Relaxed structures: F-43m BeTe(110) on Cc Ga2Se3(010)

6 cells of BeTe(110) on 3 of Ga2Se3(010), with [1-1-2] along [100]; the film is strained by −2.6% and −4.0% in the plane and +1.8% along its normal. The learned potential PET-MAD placed the film on the substrate, for up to three pairs of terminations. DFT then relaxed up to 6 Å on each side of the interface, with the rest of the substrate held and the rest of the film rigid, and the same atoms of each slab alone.

The interface (60 Be, 48 Ga, 72 Se and 60 Te atoms), relaxed in r2SCAN+rVV10:
240
Lattice="-2.1419 6.3271 0 -17.8313 -6.3271 0 0 0 56" pbc="T T F"
Se -15.631 -0.99 6.883
Se -8.973 -0.99 6.883
Se -4.457 5.337 6.883
Se -17.715 -4.035 7.036
Se -13.199 2.292 7.036
Se -6.541 2.292 7.036
Ga -13.683 0.073 7.491
Ga -7.025 0.073 7.491
Ga -0.367 0.073 7.491
Se -14.54 -4.092 8.868
Se -10.024 2.235 8.868
Se -3.367 2.235 8.868
Ga -12.229 -3.347 8.972
Ga -16.551 -0.25 8.952
Ga -9.893 -0.25 8.952
Ga -3.235 -0.25 8.952
Ga -7.713 2.98 8.972
Ga -1.055 2.98 8.972
Se -18.916 -0.918 9.157
Se -12.258 -0.918 9.157
Se -5.601 -0.918 9.157
Ga -15.561 -3.164 10.895
Ga -11.045 3.164 10.895
Ga -4.388 3.164 10.895
Se -17.789 -4.215 10.985
Se -15.486 -0.834 10.967
Se -8.828 -0.834 10.967
Se -13.273 2.112 10.985
Se -6.615 2.112 10.985
Se -4.313 5.493 10.967
Se -14.466 -4.217 12.829
Se -18.781 -0.83 12.849
Se -12.123 -0.83 12.849
Se -5.466 -0.83 12.849
Se -9.95 2.11 12.829
Se -3.293 2.11 12.829
Ga -12.251 -3.162 12.893
Ga -7.736 3.166 12.893
Ga -1.078 3.165 12.893
Se -15.621 -0.901 14.711
Se -8.963 -0.901 14.711
Se -4.448 5.426 14.711
Ga -13.278 -0.193 14.786
Ga -6.62 -0.193 14.786
Ga -2.104 6.134 14.786
Se -17.879 -4.064 14.933
Ga -15.536 -3.356 14.858
Se -13.363 2.263 14.933
Se -6.705 2.263 14.933
Ga -11.02 2.971 14.858
Ga -4.362 2.971 14.858
Se -14.381 -3.994 16.795
Se -18.866 -1.053 16.815
Se -12.208 -1.053 16.815
Se -5.551 -1.053 16.815
Ga -16.651 0.002 16.751
Ga -9.994 0.002 16.751
Ga -3.336 0.002 16.751
Se -9.865 2.333 16.795
Se -3.208 2.333 16.795
Se -17.71 -3.994 18.681
Se -15.537 -1.053 18.661
Se -8.879 -1.053 18.661
Ga -13.322 0.002 18.725
Ga -6.665 0.002 18.725
Ga -0.007 0.002 18.725
Se -13.194 2.333 18.681
Se -6.537 2.333 18.681
Se -4.364 5.274 18.661
Se -14.55 -4.064 20.543
Se -10.034 2.263 20.543
Se -3.377 2.263 20.543
Ga -12.207 -3.356 20.618
Ga -7.691 2.971 20.618
Ga -1.033 2.971 20.618
Ga -16.607 -0.193 20.69
Ga -9.949 -0.193 20.69
Ga -3.291 -0.193 20.69
Se -18.95 -0.901 20.765
Se -12.292 -0.901 20.765
Se -5.634 -0.901 20.765
Se -17.795 -4.217 22.647
Ga -15.58 -3.162 22.583
Ga -8.923 -3.162 22.583
Se -15.452 -0.83 22.627
Se -8.794 -0.83 22.627
Se -13.279 2.11 22.647
Se -6.621 2.11 22.647
Ga -4.407 3.166 22.583
Se -4.279 5.497 22.627
Se -5.478 -0.834 24.107
Se -3.198 2.029 24.433
Ga -18.888 -3.074 24.533
Se -12.187 -0.851 24.499
Se -14.497 -4.206 24.553
Ga -12.265 -3.174 24.559
Se -18.768 -0.741 24.567
Se -9.993 2.278 24.638
Ga -7.694 3.222 24.554
Ga -6.514 -0.2 26.089
Se -8.987 -0.604 26.316
Se -4.263 5.172 26.319
Se -15.677 -0.843 26.426
Ga -15.606 -3.247 26.538
Ga -13.289 -0.286 26.498
Se -6.629 2.163 26.536
Ga -4.281 2.763 26.475
Se -17.925 -3.955 26.597
Ga -9.038 -3.013 26.556
Ga -19.86 -0.105 26.557
Se -13.387 2.209 26.578
Se -5.616 -1.478 27.806
Ga -3.489 -0.643 28.227
Se -12.014 -1.241 28.339
Ga -10.117 0.27 28.336
Se -3.103 1.713 28.337
Se -14.18 -4.006 28.385
Se -10.158 2.663 28.612
Se -19.074 -0.474 28.761
Ga -16.491 -0.409 28.778
Be -17.323 -5.348 30.45
Be -3.086 2.446 30.462
Te -4.661 4.332 30.459
Te -18.611 -3.35 30.59
Be -12.153 -0.742 30.574
Te -13.525 1.172 30.584
Be -8.223 -2.286 30.711
Te -15.119 -4.394 30.812
Te -9.74 -0.401 30.808
Be -15.641 0.115 30.814
Te -6.204 -1.032 30.884
Be -6.775 3.666 31.23
Te -12.438 -2.166 32.628
Te -19.762 -0.206 32.621
Te -3.548 1.086 32.578
Be -4.241 5.519 32.618
Be -18.348 -2.162 32.662
Be -13.194 2.199 32.688
Te -10.896 2.895 32.73
Be -14.635 -2.963 32.76
Te -16.15 -1.177 32.758
Be -9.393 1.08 32.753
Te -7.197 1.992 32.808
Be -5.731 0.13 32.873
Be -17.294 -5.223 34.681
Te -15.06 -4.35 34.712
Te -18.729 -3.322 34.743
Be -8.35 -2.062 34.719
Be -12.081 -0.948 34.704
Te -13.521 0.948 34.74
Be -3.151 2.241 34.695
Te -4.584 4.165 34.672
Te -6.137 -1.179 34.811
Te -9.811 -0.183 34.751
Be -15.74 0.1 34.754
Be -6.807 3.302 34.796
Be -14.671 -3.066 36.759
Te -12.435 -2.232 36.759
Be -18.357 -2.012 36.759
Te -16.121 -1.178 36.759
Te -19.807 -0.123 36.759
Be -5.755 0.097 36.759
Te -3.519 0.931 36.759
Be -9.441 1.152 36.759
Te -7.205 1.986 36.759
Be -13.127 2.206 36.759
Te -10.891 3.041 36.759
Be -4.211 5.37 36.759
Be -17.286 -5.175 38.791
Te -15.05 -4.341 38.791
Te -18.736 -3.287 38.791
Be -8.37 -2.012 38.791
Te -6.134 -1.178 38.791
Be -12.056 -0.957 38.791
Te -9.82 -0.123 38.791
Be -15.742 0.097 38.791
Te -13.506 0.931 38.791
Be -3.14 2.206 38.791
Be -6.826 3.261 38.791
Te -4.59 4.095 38.791
Be -14.671 -3.066 40.823
Te -12.435 -2.232 40.823
Be -18.357 -2.012 40.823
Te -16.121 -1.178 40.823
Te -19.807 -0.123 40.823
Be -5.755 0.097 40.823
Te -3.519 0.931 40.823
Be -9.441 1.152 40.823
Te -7.205 1.986 40.823
Be -13.127 2.206 40.823
Te -10.891 3.041 40.823
Be -4.211 5.37 40.823
Be -17.286 -5.175 42.855
Te -15.05 -4.341 42.854
Te -18.736 -3.287 42.854
Be -8.37 -2.012 42.855
Te -6.134 -1.178 42.854
Be -12.056 -0.957 42.855
Te -9.82 -0.123 42.854
Be -15.742 0.097 42.855
Te -13.506 0.931 42.854
Be -3.14 2.206 42.855
Be -6.826 3.261 42.855
Te -4.59 4.095 42.854
Be -14.668 -3.053 44.851
Te -12.432 -2.218 44.892
Be -18.354 -1.999 44.851
Te -16.117 -1.163 44.892
Te -19.803 -0.109 44.892
Be -5.753 0.11 44.851
Te -3.516 0.946 44.892
Be -9.439 1.165 44.851
Te -7.202 2 44.892
Be -13.124 2.219 44.851
Te -10.888 3.055 44.892
Be -4.209 5.383 44.851
Te -15.05 -4.334 46.869
Te -18.736 -3.28 46.869
Te -6.135 -1.171 46.869
Te -9.82 -0.116 46.869
Te -13.506 0.938 46.869
Te -4.591 4.102 46.869
Be -17.291 -5.188 46.982
Be -8.375 -2.025 46.982
Be -12.061 -0.97 46.982
Be -15.747 0.084 46.982
Be -3.146 2.193 46.982
Be -6.831 3.248 46.982
Be -10.871 -3.702 48.443
Be -14.556 -2.648 48.443
Be -18.242 -1.593 48.443
Be -1.955 -0.539 48.443
Be -5.641 0.516 48.443
Be -9.327 1.57 48.443
Te -12.4 -2.089 49.129
Te -16.086 -1.035 49.129
Te -19.772 0.02 49.129
Te -3.485 1.075 49.129
Te -7.17 2.129 49.129
Te -10.856 3.183 49.129

The strained slab of F-43m BeTe(110) alone (60 Be and 60 Te atoms), relaxed in r2SCAN+rVV10:
120
Lattice="-2.1419 6.3271 0 -17.8313 -6.3271 0 0 0 32" pbc="T T F"
Te -15.013 -4.214 6.67
Te -18.7 -3.16 6.671
Te -6.098 -1.05 6.67
Te -9.783 0.004 6.67
Te -13.469 1.058 6.67
Te -4.555 4.222 6.67
Be -17.172 -4.786 7.339
Be -8.257 -1.622 7.34
Be -11.942 -0.568 7.339
Be -15.628 0.486 7.34
Be -3.028 2.596 7.34
Be -6.714 3.651 7.34
Be -14.674 -3.085 8.823
Be -18.36 -2.03 8.823
Be -5.759 0.079 8.823
Be -9.445 1.133 8.823
Be -13.13 2.187 8.823
Be -4.215 5.352 8.823
Te -12.434 -2.239 8.926
Te -16.12 -1.185 8.926
Te -19.807 -0.13 8.926
Te -3.52 0.925 8.926
Te -7.205 1.979 8.926
Te -10.891 3.033 8.926
Be -17.282 -5.175 10.95
Te -15.045 -4.337 10.908
Te -18.731 -3.282 10.908
Be -8.367 -2.011 10.95
Te -6.129 -1.172 10.908
Be -12.052 -0.957 10.95
Te -9.815 -0.118 10.908
Be -15.738 0.098 10.95
Te -13.5 0.936 10.908
Be -3.137 2.207 10.95
Be -6.823 3.262 10.95
Te -4.586 4.1 10.907
Be -14.67 -3.074 12.953
Te -12.434 -2.24 12.953
Be -18.356 -2.02 12.953
Te -16.119 -1.186 12.953
Te -19.805 -0.131 12.953
Be -5.754 0.089 12.953
Te -3.518 0.923 12.953
Be -9.44 1.144 12.953
Te -7.204 1.978 12.953
Be -13.126 2.198 12.953
Te -10.89 3.032 12.953
Be -4.21 5.362 12.953
Be -17.285 -5.183 14.985
Te -15.049 -4.349 14.985
Te -18.734 -3.295 14.985
Be -8.369 -2.02 14.985
Te -6.133 -1.186 14.985
Be -12.055 -0.965 14.985
Te -9.819 -0.131 14.985
Be -15.741 0.089 14.985
Te -13.505 0.923 14.985
Be -3.139 2.198 14.985
Be -6.825 3.253 14.985
Te -4.589 4.087 14.985
Be -14.67 -3.074 17.017
Te -12.434 -2.24 17.017
Be -18.356 -2.02 17.017
Te -16.119 -1.186 17.017
Te -19.805 -0.131 17.017
Be -5.754 0.089 17.017
Te -3.518 0.923 17.017
Be -9.44 1.144 17.017
Te -7.204 1.978 17.017
Be -13.126 2.198 17.017
Te -10.89 3.032 17.017
Be -4.21 5.362 17.017
Be -17.285 -5.183 19.049
Te -15.049 -4.349 19.048
Te -18.734 -3.295 19.048
Be -8.369 -2.02 19.049
Te -6.133 -1.186 19.048
Be -12.055 -0.965 19.049
Te -9.819 -0.131 19.048
Be -15.741 0.089 19.049
Te -13.505 0.923 19.048
Be -3.139 2.198 19.049
Be -6.825 3.253 19.049
Te -4.589 4.087 19.048
Be -14.667 -3.062 21.045
Be -18.353 -2.007 21.045
Be -5.752 0.102 21.045
Be -9.437 1.157 21.045
Be -13.123 2.211 21.045
Be -4.208 5.375 21.045
Te -12.431 -2.226 21.085
Te -16.116 -1.171 21.085
Te -19.802 -0.117 21.085
Te -3.515 0.938 21.085
Te -7.201 1.992 21.085
Te -10.887 3.047 21.085
Te -15.049 -4.343 23.062
Te -18.735 -3.288 23.062
Te -6.133 -1.179 23.062
Te -9.819 -0.125 23.062
Te -13.505 0.93 23.062
Te -4.589 4.094 23.062
Be -17.29 -5.196 23.176
Be -8.374 -2.033 23.176
Be -12.06 -0.978 23.176
Be -15.746 0.076 23.176
Be -3.144 2.185 23.176
Be -6.83 3.24 23.176
Be -10.87 -3.711 24.637
Be -14.555 -2.656 24.637
Be -18.241 -1.601 24.637
Be -1.954 -0.547 24.637
Be -5.64 0.507 24.637
Be -9.326 1.562 24.637
Te -12.399 -2.097 25.323
Te -16.085 -1.043 25.323
Te -19.771 0.012 25.323
Te -3.483 1.066 25.323
Te -7.169 2.121 25.323
Te -10.855 3.175 25.323
